Relaxed structures: Pm-3m PrHg(111) on P63/mmc Ru(0001)

1 cell of PrHg(111) on 4 of Ru(0001), with [1-10] along [11-20]; the film is strained by −0.2% and −0.2% in the plane and +0.4% along its normal. The learned potential PET-MAD placed the film on the substrate, for up to three pairs of terminations. DFT then relaxed up to 6 Å on each side of the interface, with the rest of the substrate held and the rest of the film rigid, and the same atoms of each slab alone.

The interface (6 Hg, 6 Pr and 24 Ru atoms), relaxed in r2SCAN+rVV10:
36
Lattice="5.3983 0 0 -2.6992 4.6751 0 0 0 38.4" pbc="T T F"
Ru 0.001 1.557 6.998
Ru 2.7 1.557 6.998
Ru -1.349 3.895 6.998
Ru 1.35 3.895 6.998
Ru 1.35 0.779 9.05
Ru 4.049 0.779 9.05
Ru 0 3.117 9.05
Ru 2.699 3.117 9.05
Ru -0.001 1.557 11.201
Ru 2.699 1.557 11.201
Ru -1.35 3.895 11.201
Ru 1.349 3.895 11.201
Ru 1.326 0.791 13.33
Ru 4.055 0.792 13.324
Ru -0.009 3.102 13.324
Ru 2.691 3.12 13.359
Ru 2.698 1.513 15.429
Ru -1.312 3.917 15.429
Ru 1.299 3.924 15.43
Ru -0.007 1.561 15.507
Ru 2.69 3.12 17.331
Ru 1.339 0.783 17.605
Ru 4.045 0.791 17.62
Ru -0.014 3.112 17.62
Pr 2.675 3.128 19.856
Hg 2.679 0.009 20.038
Pr -0.008 1.56 20.876
Hg 2.697 3.113 22.839
Pr 0.002 4.67 23.402
Hg -0.005 1.556 24.722
Pr 2.694 3.115 25.83
Hg -0.007 4.673 27.022
Pr -0.01 1.553 28.086
Hg 2.688 3.107 29.337
Pr -0.011 4.663 30.406
Hg -0.011 1.546 31.292

The strained slab of Pm-3m PrHg(111) alone (6 Hg and 6 Pr atoms), relaxed in r2SCAN+rVV10:
12
Lattice="5.3983 0 0 -2.6992 4.6751 0 0 0 25.6" pbc="T T F"
Pr 2.673 3.127 6.976
Hg 2.662 0.016 7.701
Pr 0.016 1.541 9.046
Hg 2.726 3.092 10.104
Pr 0.015 4.656 11.226
Hg 0.006 1.542 12.306
Pr 2.705 3.1 13.415
Hg 0.004 4.659 14.607
Pr 0.001 1.538 15.671
Hg 2.699 3.092 16.922
Pr 0 4.649 17.99
Hg 0 1.532 18.876

The interface (6 Hg, 6 Pr and 24 Ru atoms), relaxed in r2SCAN+rVV10:
36
Lattice="5.3983 0 0 -2.6992 4.6751 0 0 0 38.4" pbc="T T F"
Ru 0.001 1.557 6.789
Ru 2.7 1.557 6.789
Ru -1.349 3.895 6.789
Ru 1.35 3.895 6.789
Ru 1.35 0.779 8.841
Ru 4.049 0.779 8.841
Ru 0 3.117 8.841
Ru 2.699 3.117 8.841
Ru -0.001 1.557 10.992
Ru 2.699 1.557 10.992
Ru -1.35 3.895 10.992
Ru 1.349 3.895 10.992
Ru 1.342 0.776 13.124
Ru 4.038 0.783 13.134
Ru -0.017 3.125 13.125
Ru 2.697 3.122 13.124
Ru 0.007 1.563 15.229
Ru 2.681 1.567 15.231
Ru 1.348 3.884 15.229
Ru -1.355 3.897 15.287
Ru 4.044 0.78 17.243
Ru 1.344 0.802 17.341
Ru 0.012 3.108 17.332
Ru 2.675 3.108 17.341
Hg -1.353 3.897 19.649
Pr 4.042 0.783 20.015
Hg 1.335 2.345 21.335
Pr -1.363 3.903 22.662
Hg 4.032 0.788 23.624
Pr 1.33 2.348 24.758
Hg -1.369 3.907 25.867
Pr 4.029 0.788 26.99
Hg 1.33 2.347 28.245
Pr -1.374 3.9 29.319
Hg 4.021 0.776 30.625
Pr 1.323 2.333 31.475

The strained slab of Pm-3m PrHg(111) alone (6 Hg and 6 Pr atoms), relaxed in r2SCAN+rVV10:
12
Lattice="5.3983 0 0 -2.6992 4.6751 0 0 0 25.6" pbc="T T F"
Hg -1.395 3.923 6.916
Pr 4.001 0.807 7.756
Hg 1.301 2.366 8.763
Pr -1.377 3.913 10.02
Hg 4.027 0.793 11.011
Pr 1.325 2.353 12.167
Hg -1.374 3.912 13.275
Pr 4.023 0.793 14.399
Hg 1.324 2.353 15.653
Pr -1.38 3.905 16.727
Hg 4.016 0.782 18.034
Pr 1.317 2.338 18.883
